Relaxed structures: P-3m1 Ta2C(0001) on Pn-3m Cu2O(111)

4 cells of Ta2C(0001) on 1 of Cu2O(111), with [1-210] along [10-1]; the film is strained by −3.4% and −3.4% in the plane and +2.5% along its normal. The learned potential PET-MAD placed the film on the substrate, for up to three pairs of terminations. DFT then relaxed up to 6 Å on each side of the interface, with the rest of the substrate held and the rest of the film rigid, and the same atoms of each slab alone.

The interface (12 C, 36 Cu, 18 O and 24 Ta atoms), relaxed in r2SCAN+rVV10:
90
Lattice="5.996 0 0 -2.998 5.1927 0 0 0 50.4" pbc="T T F"
O 2.999 1.243 7.696
Cu 1.519 0.443 8.35
Cu 4.487 0.474 8.367
Cu 2.973 2.923 8.362
Cu 0.066 2.376 8.579
O 2.997 4.707 8.852
O -0.016 3.453 10.141
Cu 3.002 4.97 10.691
Cu -0.008 5.177 10.72
Cu -1.496 2.603 10.807
Cu 1.473 2.617 10.814
O 2.985 1.713 11.327
O 0 0 12.525
Cu 0 1.731 13.137
Cu 2.998 1.731 13.137
Cu -1.499 4.327 13.137
Cu 1.499 4.327 13.137
O 0 3.462 13.749
O 2.998 1.731 14.973
Cu 1.499 0.865 15.585
Cu 4.497 0.865 15.585
Cu 0 3.462 15.585
Cu 2.998 3.462 15.585
O 0 0 16.197
O 0 3.462 17.421
Cu 0 0 18.033
Cu 2.998 0 18.033
Cu -1.499 2.596 18.033
Cu 1.499 2.596 18.033
O 2.998 1.731 18.645
O 0 0 19.869
Cu 0 1.731 20.481
Cu 2.998 1.731 20.481
Cu -1.499 4.327 20.481
Cu 1.499 4.327 20.481
O 0 3.462 21.093
O 2.998 1.731 22.317
Cu 1.499 0.865 22.929
Cu 4.497 0.865 22.929
Cu 0 3.462 22.929
Cu 2.998 3.462 22.929
O 2.999 5.187 23.493
O 0 3.5 24.757
Cu -0.113 0.245 25.298
Cu -1.531 2.661 25.442
Cu 1.502 2.658 25.427
Cu 2.972 0.025 25.471
O 2.965 1.76 26.09
O -0.217 0.608 27.04
Cu -1.684 4.383 27.155
Cu -0.118 2.422 27.873
Cu 2.991 2.392 27.948
Cu 1.447 4.66 27.861
O -1.569 5.105 28.947
Ta -0.055 4.137 29.994
Ta 2.924 4.147 30.041
Ta 1.439 1.576 30.08
Ta 4.433 1.559 30.088
C -0.06 0.698 31.342
C 2.926 0.693 31.334
C -1.567 3.291 31.326
C 1.429 3.305 31.353
Ta -0.066 2.432 32.605
Ta 2.929 2.43 32.61
Ta -1.567 5.02 32.608
Ta 1.432 5.027 32.602
Ta 1.431 1.563 35.077
Ta 4.429 1.563 35.077
Ta -0.068 4.159 35.077
Ta 2.93 4.159 35.077
C -0.067 0.697 36.371
C 2.931 0.697 36.371
C -1.566 3.293 36.371
C 1.432 3.293 36.371
Ta -0.067 2.428 37.664
Ta 2.931 2.428 37.664
Ta -1.566 5.024 37.664
Ta 1.432 5.024 37.664
Ta 1.43 1.568 40.118
Ta 4.428 1.568 40.118
Ta -0.069 4.165 40.118
Ta 2.929 4.165 40.118
C -0.07 0.703 41.422
C 2.928 0.703 41.422
C -1.569 3.299 41.422
C 1.429 3.299 41.422
Ta -0.072 2.431 42.725
Ta 2.926 2.431 42.725
Ta -1.571 5.028 42.725
Ta 1.427 5.028 42.725

The slab of Pn-3m Cu2O(111) alone (36 Cu and 18 O atoms), relaxed in r2SCAN+rVV10:
54
Lattice="5.996 0 0 -2.998 5.1927 0 0 0 34.56" pbc="T T F"
O 2.999 1.243 6.941
Cu 1.519 0.443 7.595
Cu 4.487 0.474 7.612
Cu 2.973 2.923 7.607
Cu 0.066 2.376 7.824
O 2.997 4.707 8.098
O -0.016 3.453 9.387
Cu 3.002 4.97 9.936
Cu -0.008 5.177 9.965
Cu -1.496 2.603 10.052
Cu 1.473 2.617 10.059
O 2.985 1.713 10.573
O 0 0 11.771
Cu 0 1.731 12.383
Cu 2.998 1.731 12.383
Cu -1.499 4.327 12.383
Cu 1.499 4.327 12.383
O 0 3.462 12.995
O 2.998 1.731 14.219
Cu 1.499 0.865 14.831
Cu 4.497 0.865 14.831
Cu 0 3.462 14.831
Cu 2.998 3.462 14.831
O 0 0 15.443
O 0 3.462 16.667
Cu 0 0 17.279
Cu 2.998 0 17.279
Cu -1.499 2.596 17.279
Cu 1.499 2.596 17.279
O 2.998 1.731 17.89
O 0 0 19.114
Cu 0 1.731 19.726
Cu 2.998 1.731 19.726
Cu -1.499 4.327 19.726
Cu 1.499 4.327 19.726
O 0 3.462 20.338
O 2.998 1.731 21.562
Cu 1.499 0.865 22.174
Cu 4.497 0.865 22.174
Cu 0 3.462 22.174
Cu 2.998 3.462 22.174
O 5.993 0.003 22.811
O 0.014 3.449 23.99
Cu 3.033 0.005 24.548
Cu 4.45 2.589 24.46
Cu 1.524 2.589 24.569
Cu -2.806 5.117 24.65
O 2.993 1.716 25.199
O -2.525 5.009 26.492
Cu 4.118 1.475 26.701
Cu 1.86 4.224 26.943
Cu 0.464 1.589 27.007
Cu -1.026 4.015 26.96
O 0.481 3.277 27.632

The strained slab of P-3m1 Ta2C(0001) alone (12 C and 24 Ta atoms), relaxed in r2SCAN+rVV10:
36
Lattice="5.996 0 0 -2.998 5.1927 0 0 0 25.92" pbc="T T F"
Ta 1.424 1.519 6.656
Ta 4.422 1.519 6.656
Ta -0.075 4.116 6.656
Ta 2.923 4.115 6.656
C -0.075 0.653 7.918
C 2.923 0.653 7.918
C -1.574 3.25 7.918
C 1.425 3.25 7.918
Ta -0.071 2.382 9.19
Ta 2.927 2.382 9.19
Ta -1.57 4.979 9.19
Ta 1.428 4.979 9.19
Ta 1.424 1.52 11.666
Ta 4.422 1.52 11.666
Ta -0.075 4.116 11.666
Ta 2.923 4.116 11.666
C -0.075 0.654 12.96
C 2.923 0.654 12.96
C -1.574 3.251 12.96
C 1.424 3.251 12.96
Ta -0.075 2.385 14.253
Ta 2.923 2.385 14.253
Ta -1.574 4.982 14.253
Ta 1.424 4.982 14.253
Ta 1.422 1.526 16.707
Ta 4.42 1.526 16.707
Ta -0.077 4.122 16.707
Ta 2.921 4.122 16.707
C -0.077 0.66 18.011
C 2.92 0.66 18.011
C -1.577 3.256 18.011
C 1.422 3.256 18.011
Ta -0.079 2.389 19.314
Ta 2.919 2.389 19.314
Ta -1.579 4.985 19.314
Ta 1.419 4.985 19.314
